Relaxed point defects in K2TaNbO6 (P-1)

Each is one defect in a periodic cell, named by the atoms that it adds and removes. Nearby atoms may have rearranged, and its site needn't be the most stable one. Unless it was free, the lattice is the bulk crystal's, which may come from another functional.

Nb in place of one O atom (K12Nb7O35Ta6, charge -3), loosely relaxed in r2SCAN:
60
Lattice="3.85 4.5028 7.8843 5.7409 -8.0988 0.0258 5.6212 3.6243 -7.9198" pbc="T T T"
K 7.834 0.75 -7.285
O 9.947 -3.083 -6.197
O 7.061 2.897 -5.992
Ta 10.943 -1.45 -5.508
Nb 8.364 -3.496 -5.163
K 5.036 1.817 -4.209
O 9.409 -1.404 -4.145
O 6.868 -0.157 -4.118
O 6.883 -2.857 -3.862
O 9.396 -4.058 -3.629
K 10.614 1.672 -3.516
Nb 12.908 -1.114 -2.983
Nb 7.174 4.303 -2.782
Ta 10.435 -2.605 -2.625
Nb 8.086 -0.997 -2.605
Ta 5.453 -3.045 -2.393
O 3.583 0.608 -2.018
O 11.207 -0.957 -1.856
O 8.605 0.574 -1.859
O 6.376 -1.485 -1.646
O 10.553 3.753 -1.57
O 5.553 4.013 -1.567
O 3.861 -2.382 -1.527
O 8.261 5.665 -1.524
O 6.112 -4.415 -1.408
O 8.843 -2.397 -1.337
K 8.787 -5.11 -0.83
K 8.275 2.68 -0.408
K 9.187 7.84 -0.053
K 5.038 -0.07 0.066
K 9.766 -0.585 0.345
K 6.616 5.283 0.687
K 7.197 -2.898 0.765
O 6.803 -5.863 1.424
O 4.635 -3.745 1.365
O 9.862 -3.586 1.46
O 6.366 2.411 1.535
O 9.074 4.445 1.499
O 3.786 1.62 1.596
O 11.325 2.497 1.585
O 8.898 1.453 1.8
O 6.74 -0.558 1.996
O 11.698 -0.598 2.059
Ta 4.737 3.11 2.419
Nb 2.09 0.882 2.494
Ta 9.812 3.178 2.585
Nb 7.287 1.003 2.754
O 6.592 -3.847 3.31
O 5.984 4.338 3.544
O 8.322 2.866 3.927
O 3.513 3.121 3.934
O 3.404 0.276 3.976
O 5.809 1.705 3.981
K 9.682 -2.035 4.179
O 8.227 0.23 4.305
Nb 6.787 3.572 5.139
Ta 4.252 1.478 5.326
O 7.96 -3.166 5.856
O 5.214 3.119 6.153
K 7.391 -0.943 7.136

Nb in place of one O atom (K12Nb7O35Ta6, charge +2, atomic moments summing to 0.9 μB), loosely relaxed in r2SCAN:
60
Lattice="3.85 4.5028 7.8843 5.7409 -8.0988 0.0258 5.6212 3.6243 -7.9198" pbc="T T T"
K 7.847 0.867 -7.141
O 9.959 -3.126 -6.118
O 7.076 3.014 -5.769
Ta 10.858 -1.458 -5.474
Nb 8.286 -3.539 -5.232
O 7.06 -0.173 -4.392
K 5.123 1.741 -4.116
O 6.892 -2.798 -3.895
O 9.523 -1.712 -3.947
O 9.105 -4.344 -3.575
O 8.808 4 -3.585
Nb 13.131 -0.835 -2.952
Nb 7.949 -0.835 -2.793
Nb 7.037 4.514 -2.556
Ta 10.107 -3.125 -2.508
Ta 5.468 -2.98 -2.417
O 8.663 0.701 -2.184
O 3.558 0.654 -2.089
O 11.642 -1.832 -1.949
O 6.409 -1.267 -1.777
O 5.421 3.557 -1.76
O 8.365 5.818 -1.595
O 3.917 -2.279 -1.533
O 8.906 -2.159 -1.413
O 10.582 3.801 -1.372
O 6.184 -4.233 -1.347
K 8.468 -5.443 -0.597
K 8.129 2.545 -0.456
K 10.299 -0.043 -0.233
K 5.075 0.018 0.023
K 9.274 7.87 0.055
K 7.355 -2.792 0.796
K 6.648 5.295 0.851
O 9.892 -3.832 1.229
O 4.59 -3.793 1.404
O 9.076 4.367 1.379
O 11.305 2.373 1.487
O 6.849 -5.734 1.625
O 6.339 2.312 1.552
O 3.775 1.433 1.765
O 8.869 1.385 1.759
O 11.565 -0.583 1.953
O 6.649 -0.604 2.091
Ta 4.759 3.052 2.377
Ta 9.765 3.087 2.442
Nb 2.093 0.988 2.666
Nb 7.284 0.932 2.77
O 5.866 4.26 3.531
O 6.267 -3.863 3.636
K 4.751 -1.703 3.818
O 3.328 3.135 3.842
O 8.35 2.957 3.875
O 5.75 1.604 4.03
K 10.068 -1.73 4.191
O 8.269 0.285 4.347
Nb 6.829 3.605 5.114
Ta 4.421 1.501 5.488
O 7.982 -3 5.943
O 5.258 3.141 6.192
K 7.413 -0.744 7.13

Nb in place of one O atom (K12Nb7O35Ta6, charge +4, atomic moments summing to 0.9 μB), loosely relaxed in r2SCAN:
60
Lattice="3.85 4.5028 7.8843 5.7409 -8.0988 0.0258 5.6212 3.6243 -7.9198" pbc="T T T"
K 8.004 0.784 -7.094
O 10.007 -3.214 -6.244
O 7.28 3.062 -5.917
Nb 8.251 -3.546 -5.211
Ta 10.984 -1.961 -5.249
O 6.975 -0.173 -4.487
O 9.515 -1.445 -4.146
O 6.848 -2.828 -3.98
K 5.217 1.784 -4.025
O 11.835 -3.181 -3.86
O 9.315 -4.183 -3.672
O 8.976 3.82 -3.559
Nb 7.939 -0.792 -2.908
Ta 5.439 -2.918 -2.518
Nb 13.085 -1.078 -2.47
Ta 10.328 -3.148 -2.339
O 8.578 0.724 -2.208
O 3.584 0.652 -2.122
O 6.337 -1.195 -1.913
O 8.818 -2.244 -1.686
O 11.448 -1.609 -1.67
O 6.14 -4.165 -1.459
O 3.903 -2.256 -1.54
O 8.334 5.598 -1.514
O 10.741 3.799 -1.363
O 5.07 3.665 -1.226
K 8.26 -5.467 -0.908
K 7.791 2.851 -0.828
K 10.343 0.4 -0.275
K 5.045 0.354 -0.026
K 7.266 -2.166 0.312
K 9.212 7.389 0.301
K 6.48 5.306 0.751
O 6.046 -4.46 1.313
O 9.05 4.415 1.269
O 6.208 2.344 1.472
O 11.323 2.385 1.462
O 8.756 1.43 1.628
O 9.622 -3.623 1.721
O 3.361 1.875 1.701
O 11.479 -0.568 1.999
O 6.493 -0.547 2.116
Nb 7.879 -4.455 2.255
Ta 9.711 3.113 2.31
Ta 4.905 3.052 2.569
Nb 7.278 0.945 2.739
Nb 2.208 0.834 2.961
O 5.88 4.342 3.54
O 6.534 -4.086 3.747
O 8.275 2.938 3.788
O 5.664 1.697 3.948
O 3.222 2.968 3.975
K 9.954 -1.733 4.079
K 5.083 -1.843 4.201
O 8.19 0.287 4.3
Nb 6.836 3.592 5.167
Ta 4.374 1.432 5.549
O 5.209 3.139 6.146
O 7.915 -3.176 6.236
K 7.61 -0.78 7.21

Nb in place of one O atom (K12Nb7O35Ta6, charge +6, atomic moments summing to 0.8 μB), loosely relaxed in r2SCAN:
60
Lattice="3.85 4.5028 7.8843 5.7409 -8.0988 0.0258 5.6212 3.6243 -7.9198" pbc="T T T"
K 8.054 0.708 -7.041
O 9.95 -3.169 -6.279
O 7.352 2.918 -5.794
Nb 8.149 -3.543 -5.242
Ta 10.879 -1.997 -5.214
O 6.908 -0.157 -4.515
O 9.53 -1.192 -4.271
K 5.092 1.767 -4.083
O 6.841 -2.828 -3.955
O 11.877 -3.148 -3.939
O 9.401 -4.009 -3.761
K 10.734 1.713 -3.681
O 9.064 3.751 -3.548
Nb 7.871 -0.718 -2.929
Ta 5.437 -2.904 -2.49
Nb 13.143 -1.07 -2.461
Ta 10.327 -3.097 -2.308
O 8.505 0.791 -2.228
O 3.612 0.663 -2.106
O 6.318 -1.168 -1.905
O 8.825 -2.155 -1.754
O 11.467 -1.56 -1.735
O 3.9 -2.225 -1.512
O 8.346 5.588 -1.531
O 6.13 -4.109 -1.384
O 10.782 3.829 -1.304
O 4.995 3.729 -1.166
K 8.237 -5.463 -0.997
K 7.729 2.841 -0.789
K 10.268 0.383 -0.284
K 5.025 0.312 0.018
K 7.34 -2.139 0.312
K 9.305 7.427 0.316
K 6.492 5.355 0.747
O 6.288 -4.808 1.243
O 8.986 4.399 1.238
O 11.272 2.374 1.445
O 6.19 2.333 1.476
O 8.734 1.409 1.647
O 3.223 1.855 1.687
O 9.542 -3.636 1.777
O 11.406 -0.593 2.03
Nb 7.922 -4.553 2.234
O 6.502 -0.582 2.155
Ta 9.652 3.122 2.292
Ta 4.989 3.078 2.625
Nb 7.28 0.91 2.769
Nb 2.264 0.696 3.051
O 5.933 4.386 3.504
O 6.661 -4.077 3.67
O 8.253 2.937 3.793
O 5.64 1.699 3.94
O 3.223 2.926 3.929
K 9.91 -1.735 4.117
O 8.18 0.292 4.35
Nb 6.881 3.601 5.193
Ta 4.419 1.433 5.595
O 5.205 3.158 6.108
O 8.005 -3.183 6.227
K 7.591 -0.807 7.143

Nb in place of one O atom (K12Nb7O35Ta6, charge -2, atomic moments summing to 0.8 μB), loosely relaxed in r2SCAN:
60
Lattice="3.85 4.5028 7.8843 5.7409 -8.0988 0.0258 5.6212 3.6243 -7.9198" pbc="T T T"
K 7.843 0.776 -7.253
O 9.945 -3.03 -6.241
O 7.076 2.921 -5.968
Ta 10.927 -1.405 -5.549
Nb 8.364 -3.481 -5.206
O 9.446 -1.388 -4.159
K 5.057 1.814 -4.181
O 6.885 -0.17 -4.12
O 6.897 -2.865 -3.877
O 8.976 3.924 -3.859
O 9.414 -4.053 -3.684
K 10.502 1.677 -3.574
Nb 12.936 -1.001 -2.951
Ta 10.447 -2.647 -2.668
Nb 7.146 4.291 -2.673
Nb 8.096 -1.022 -2.621
Ta 5.46 -3.052 -2.4
O 3.57 0.606 -2.036
O 11.208 -0.955 -1.931
O 8.61 0.543 -1.865
O 6.4 -1.499 -1.655
O 5.531 3.935 -1.567
O 8.281 5.735 -1.585
O 3.87 -2.386 -1.533
O 10.557 3.733 -1.509
O 6.12 -4.424 -1.422
O 8.887 -2.425 -1.364
K 8.761 -5.14 -0.814
K 8.284 2.626 -0.395
K 9.23 7.879 -0.034
K 5.038 -0.085 0.052
K 9.764 -0.591 0.327
K 7.234 -2.884 0.745
K 6.615 5.25 0.743
O 4.65 -3.703 1.317
O 9.846 -3.636 1.447
O 6.833 -5.815 1.474
O 6.345 2.396 1.549
O 9.075 4.45 1.496
O 3.767 1.557 1.628
O 11.319 2.509 1.568
O 8.901 1.451 1.807
O 6.762 -0.559 1.972
O 11.708 -0.584 2.016
Ta 4.708 3.069 2.418
Nb 2.059 0.898 2.553
Ta 9.81 3.182 2.579
Nb 7.289 0.992 2.749
O 6.552 -3.815 3.349
O 5.914 4.295 3.565
O 8.315 2.876 3.922
O 3.417 3.045 3.913
O 5.784 1.666 3.999
K 9.77 -1.954 4.176
O 8.228 0.232 4.302
Nb 6.792 3.562 5.136
Ta 4.302 1.457 5.379
O 7.986 -3.108 5.87
O 5.223 3.096 6.174
K 7.374 -0.889 7.133

Nb in place of one O atom (K12Nb7O35Ta6, charge -4, atomic moments summing to 0.8 μB), loosely relaxed in r2SCAN:
60
Lattice="3.85 4.5028 7.8843 5.7409 -8.0988 0.0258 5.6212 3.6243 -7.9198" pbc="T T T"
K 7.864 0.721 -7.291
O 9.972 -3.096 -6.153
O 7.116 2.881 -6.049
Ta 10.967 -1.487 -5.458
Nb 8.321 -3.533 -5.191
K 5.058 1.861 -4.244
O 9.398 -1.385 -4.125
O 6.858 -0.14 -4.106
O 6.861 -2.828 -3.854
O 9.388 -4.053 -3.634
K 10.599 1.629 -3.488
Nb 12.883 -1.129 -2.968
Nb 7.179 4.312 -2.791
Ta 10.427 -2.63 -2.647
Nb 8.079 -1.008 -2.598
Ta 5.45 -3.043 -2.404
O 3.592 0.616 -2.018
O 11.205 -0.971 -1.832
O 8.594 0.565 -1.837
O 6.361 -1.492 -1.63
O 10.574 3.749 -1.583
O 5.557 4.012 -1.572
O 3.855 -2.379 -1.534
O 8.296 5.654 -1.501
O 6.106 -4.424 -1.427
O 8.838 -2.385 -1.325
K 8.788 -5.094 -0.842
K 8.283 2.697 -0.417
K 9.177 7.839 -0.045
K 4.997 -0.115 0.08
K 9.747 -0.594 0.349
K 6.604 5.282 0.654
K 7.172 -2.923 0.776
O 6.833 -5.857 1.424
O 4.652 -3.76 1.413
O 9.849 -3.58 1.463
O 6.369 2.432 1.53
O 9.072 4.462 1.502
O 3.802 1.629 1.584
O 11.315 2.532 1.558
O 8.901 1.47 1.791
O 11.684 -0.652 2.033
O 6.759 -0.539 1.959
Ta 4.731 3.116 2.421
Nb 2.1 0.875 2.482
Ta 9.828 3.193 2.581
Nb 7.29 1.021 2.738
O 6.622 -3.824 3.319
O 5.976 4.353 3.544
O 8.313 2.872 3.92
O 3.521 3.121 3.94
O 3.419 0.286 3.971
O 5.814 1.718 3.97
K 9.622 -2.054 4.175
O 8.219 0.235 4.29
Nb 6.79 3.584 5.128
Ta 4.26 1.483 5.328
O 7.939 -3.152 5.874
O 5.221 3.132 6.149
K 7.419 -0.955 7.204

Nb in place of one K atom (K11Nb7O36Ta6, charge +4), loosely relaxed in r2SCAN:
60
Lattice="3.85 4.5028 7.8843 5.7409 -8.0988 0.0258 5.6212 3.6243 -7.9198" pbc="T T T"
K 7.77 0.83 -7.143
O 9.921 -3.041 -6.238
O 6.996 3.069 -5.851
Ta 10.783 -1.608 -5.404
Nb 8.294 -3.553 -5.051
O 6.989 -0.214 -4.388
O 11.949 -2.658 -4.057
O 9.508 -1.313 -4.068
K 5.282 1.816 -4.067
K 10.508 1.737 -3.791
O 6.937 -2.905 -3.721
O 9.565 -4.02 -3.608
O 8.684 3.786 -3.603
Nb 13.192 -0.859 -2.892
Nb 7.932 -0.748 -2.757
Ta 10.521 -2.782 -2.403
Ta 5.509 -2.884 -2.216
O 3.522 0.547 -2.172
O 8.563 0.778 -2.095
O 11.495 -1.064 -2.018
O 6.298 -1.133 -1.84
O 8.254 5.898 -1.662
O 8.963 -2.098 -1.584
O 3.914 -2.291 -1.45
O 10.434 3.768 -1.412
O 5.458 4.153 -1.257
K 8.839 -5.318 -1.147
O 6.567 -3.65 -0.725
K 7.79 2.813 -0.674
K 5.846 -7.971 -0.126
K 10.057 0.007 0.017
K 5.062 -0.292 0.244
K 6.801 5.509 0.708
Nb 7.219 -3.77 1.18
O 6.94 -5.646 1.325
O 9.149 -3.983 1.399
O 5.067 -3.737 1.405
O 9.02 4.282 1.387
O 6.201 2.074 1.539
O 11.276 2.288 1.596
O 3.619 1.323 1.668
O 8.788 1.338 1.856
O 6.959 -0.855 2.246
O 11.595 -0.623 2.208
Ta 4.72 2.844 2.382
Ta 9.716 3.048 2.469
Nb 2.151 0.869 2.818
Nb 7.323 0.783 2.913
O 6.833 -3.779 3.153
O 5.729 4.137 3.424
K 9.628 -1.878 3.571
O 3.284 2.77 3.806
O 5.587 1.495 3.91
O 8.339 2.826 3.966
O 8.349 0.291 4.581
Nb 6.762 3.525 5.053
Ta 4.196 1.436 5.442
O 8.184 -2.919 5.63
O 5.222 3.017 6.093
K 7.171 -0.904 7.106

Nb in place of one K atom (K11Nb7O36Ta6, charge +3, atomic moments summing to 0.9 μB), loosely relaxed in r2SCAN:
60
Lattice="3.85 4.5028 7.8843 5.7409 -8.0988 0.0258 5.6212 3.6243 -7.9198" pbc="T T T"
K 7.803 0.819 -7.149
O 9.937 -3.052 -6.213
O 7.028 3.033 -5.843
Ta 10.863 -1.592 -5.415
Nb 8.329 -3.542 -5.066
O 7.014 -0.205 -4.4
O 9.538 -1.374 -4.056
O 11.941 -2.739 -3.992
K 5.292 1.814 -4.045
K 10.51 1.744 -3.851
O 6.933 -2.879 -3.757
O 9.52 -4.067 -3.576
O 8.696 3.798 -3.602
Nb 13.165 -0.861 -2.885
Nb 7.967 -0.766 -2.778
Ta 10.517 -2.822 -2.403
Ta 5.51 -2.878 -2.254
O 3.526 0.56 -2.166
O 8.598 0.766 -2.116
O 11.498 -1.111 -1.964
O 6.327 -1.134 -1.853
O 8.959 -2.117 -1.577
O 8.26 5.877 -1.645
O 3.918 -2.273 -1.473
O 10.457 3.77 -1.413
O 5.443 4.1 -1.256
K 8.806 -5.332 -1.085
O 6.483 -3.717 -0.798
K 7.812 2.811 -0.69
K 5.829 -7.99 -0.096
K 10.062 0.009 0.013
K 5.064 -0.272 0.215
K 6.78 5.48 0.705
Nb 7.199 -3.736 1.114
O 6.909 -5.728 1.378
O 5.022 -3.711 1.419
O 9.042 4.305 1.375
O 9.172 -3.968 1.456
O 6.193 2.144 1.537
O 11.285 2.299 1.576
O 3.649 1.309 1.701
O 8.782 1.372 1.823
O 6.911 -0.79 2.233
O 11.608 -0.606 2.184
Ta 4.683 2.887 2.391
Ta 9.733 3.059 2.454
Nb 2.139 0.868 2.805
Nb 7.3 0.844 2.886
O 6.804 -3.838 3.222
O 5.71 4.17 3.445
K 9.586 -1.862 3.549
O 3.282 2.769 3.834
O 5.604 1.531 3.93
O 8.332 2.867 3.937
O 8.337 0.316 4.537
Nb 6.751 3.539 5.053
Ta 4.194 1.438 5.448
O 8.176 -2.929 5.656
O 5.222 3.032 6.107
K 7.218 -0.875 7.108
